Relaxed crystal structures

RbNdTa2O6 (P1), relaxed in r2SCAN:
{"group": "P1", "cell": {"a": 3.983, "b": 3.979, "c": 75.067, "alpha": 89.98, "beta": 89.99, "gamma": 89.87}, "sites": [["Ta", "1a", 0.25, 0.75, 0], ["Ta", "1a", 0.7503, 0.2501, 0], ["Ta", "1a", 0.2516, 0.2485, 0.0295], ["Ta", "1a", 0.7485, 0.7512, 0.0295], ["O", "1a", 0, -0.0002, 0.0489], ["O", "1a", 0.5, 0.4997, 0.0493], ["Nd", "1a", 0.4999, -0.0004, 0.0716], ["O", "1a", -0.0001, -0.0006, 0.0878], ["O", "1a", 0.4999, 0.4995, 0.0901], ["Nd", "1a", -0.0001, 0.4998, 0.1043], ["O", "1a", 0.0006, -0.0022, 0.1262], ["Ta", "1a", 0.0012, 0.0129, 0.1509], ["O", "1a", 0.5008, 0.0077, 0.1553], ["O", "1a", 0.0008, 0.5039, 0.1547], ["Nd", "1a", 0.5027, 0.5458, 0.1793], ["O", "1a", 0.9999, 0.9787, 0.1784], ["O", "1a", 0.5008, 0.0127, 0.2018], ["O", "1a", 0.0009, 0.5073, 0.2019], ["Ta", "1a", 0.001, 0.0136, 0.2077], ["O", "1a", 0.0009, 0.0045, 0.2312], ["Rb", "1a", 0.0087, 0.5045, 0.258], ["O", "1a", 0.5047, 0.0039, 0.2736], ["Ta", "1a", 0.5162, 0.0041, 0.2975], ["O", "1a", 0.008, 0.0037, 0.3024], ["O", "1a", 0.5117, 0.5038, 0.3026], ["Nd", "1a", 0.0547, 0.5059, 0.326], ["O", "1a", 0.4785, 1.0026, 0.3261], ["O", "1a", 0.0076, 0.0033, 0.3497], ["O", "1a", 0.5112, 0.5034, 0.3496], ["Ta", "1a", 0.5158, 0.0037, 0.3546], ["O", "1a", 0.5041, 0.0032, 0.3785], ["Rb", "1a", 0.0072, 0.5033, 0.3938], ["O", "1a", 0.0053, 0.003, 0.4209], ["Ta", "1a", 0.0125, 0.0033, 0.4444], ["O", "1a", 0.5078, 0.0032, 0.4503], ["O", "1a", 0.0123, 0.5029, 0.4503], ["Nd", "1a", 0.5369, 0.5054, 0.4725], ["O", "1a", 0.9851, 1.001, 0.4737], ["O", "1a", 0.502, 0.002, 0.4975], ["O", "1a", 0.0023, 0.5021, 0.4974], ["Ta", "1a", 0.0065, 0.0024, 0.5012], ["O", "1a", 0.0004, 0.0018, 0.5259], ["Rb", "1a", 0.5028, 0.502, 0.5324], ["Rb", "1a", 0.0018, 0.0019, 0.567], ["O", "1a", 0.5018, 0.5019, 0.5712], ["Ta", "1a", 0.5017, 0.5017, 0.5956], ["O", "1a", 0.5017, 0.0017, 0.5979], ["O", "1a", 0.0017, 0.5017, 0.5979], ["Rb", "1a", 0.0016, 0.0015, 0.625], ["O", "1a", 0.5016, 0.5015, 0.6274], ["Ta", "1a", 0.5015, 0.5014, 0.652], ["O", "1a", 0.5015, 0.0013, 0.6546], ["O", "1a", 0.0015, 0.5013, 0.6546], ["Rb", "1a", 0.0014, 0.0012, 0.6815], ["O", "1a", 0.5014, 0.5012, 0.6838], ["Ta", "1a", 0.5013, 0.501, 0.7084], ["O", "1a", 0.5013, 0.001, 0.7111], ["O", "1a", 0.0013, 0.501, 0.7111], ["Rb", "1a", 0.0012, 0.0008, 0.7379], ["O", "1a", 0.5011, 0.5008, 0.7405], ["Ta", "1a", 0.501, 0.5006, 0.7649], ["O", "1a", 0.501, 0.0006, 0.768], ["O", "1a", 0.001, 0.5006, 0.7679], ["Rb", "1a", 0.0008, 0.0004, 0.7943], ["O", "1a", 0.5009, 0.5004, 0.7977], ["Ta", "1a", 0.5004, 0.5002, 0.8224], ["O", "1a", 0.5005, 0.0002, 0.8266], ["O", "1a", 0.0007, 0.5002, 0.8267], ["Nd", "1a", -0.0027, -0.0007, 0.8506], ["O", "1a", 0.5024, 0.5004, 0.85], ["O", "1a", 0.4996, -0.0002, 0.873], ["O", "1a", 0.0002, 0.4997, 0.8734], ["Ta", "1a", 0.4996, 0.4997, 0.8781], ["O", "1a", 0.5006, 0.4999, 0.9025], ["Nd", "1a", 0.0004, 0.5004, 0.9253], ["O", "1a", 0.0003, 0.0004, 0.9394], ["O", "1a", 0.5003, 0.5004, 0.9413], ["Nd", "1a", 0.5003, 0.0003, 0.9581], ["O", "1a", 0.0002, 0.0002, 0.9799], ["O", "1a", 0.5002, 0.5002, 0.9803]]}

RbNdTa2O6 (P-1), relaxed in r2SCAN:
{"group": "P-1", "cell": {"a": 5.475, "b": 5.48, "c": 22.219, "alpha": 86.46, "beta": 86.59, "gamma": 88.4}, "sites": [["Rb", "2i", 0.2068, -0.0414, 0.1225], ["Rb", "2i", 0.2715, 0.5197, 0.8777], ["Nd", "2i", 0.143, 0.896, 0.3454], ["Nd", "2i", 0.3222, 0.569, 0.6553], ["Ta", "2i", 0.1854, 0.4322, 0.2454], ["Ta", "2i", 0.1685, 0.3563, 0.4467], ["Ta", "2i", 0.3207, 0.0622, 0.7537], ["Ta", "2i", 0.3975, 0.0772, 0.5531], ["O", "2i", 0.0417, 0.8476, 0.7375], ["O", "2i", 0.1027, 0.4685, 0.3481], ["O", "2i", 0.1074, 0.8451, 0.5743], ["O", "2i", 0.1261, 0.3522, 0.5363], ["O", "2i", 0.2334, 0.4343, 0.164], ["O", "2i", 0.1043, 0.3534, 0.7533], ["O", "2i", 0.2844, 0.1444, 0.6552], ["O", "2i", 0.3976, 0.7102, 0.2625], ["O", "2i", 0.3167, 1.0157, 0.8355], ["O", "2i", 0.3964, 0.1493, 0.3972], ["O", "2i", 0.3857, 0.6368, 0.426], ["O", "2i", 0.4514, 0.2047, 0.2728]]}

RbNdNb2O6 (P-1), no spin, relaxed in r2SCAN:
{"group": "P-1", "cell": {"a": 5.494, "b": 5.5, "c": 22.271, "alpha": 86.46, "beta": 86.42, "gamma": 88.47}, "sites": [["Rb", "2i", 0.2031, -0.0421, 0.1301], ["Rb", "2i", 0.2719, 0.517, 0.8721], ["Nd", "2i", 0.1407, 0.8992, 0.3457], ["Nd", "2i", 0.3241, 0.5655, 0.6551], ["Nb", "2i", 0.1831, 0.4355, 0.2461], ["Nb", "2i", 0.1643, 0.3609, 0.4464], ["Nb", "2i", 0.3226, 0.0593, 0.753], ["Nb", "2i", 0.3992, 0.075, 0.5532], ["O", "2i", 0.0386, 0.8488, 0.7375], ["O", "2i", 0.0992, 0.4735, 0.3475], ["O", "2i", 0.1119, 0.838, 0.5742], ["O", "2i", 0.1303, 0.3468, 0.5357], ["O", "2i", 0.2326, 0.4381, 0.165], ["O", "2i", 0.1106, 0.355, 0.754], ["O", "2i", 0.285, 0.1431, 0.6555], ["O", "2i", 0.3911, 0.719, 0.2623], ["O", "2i", 0.3158, 1.0132, 0.8346], ["O", "2i", 0.3935, 0.152, 0.3979], ["O", "2i", 0.38, 0.6406, 0.4262], ["O", "2i", 0.454, 0.2126, 0.2729]]}
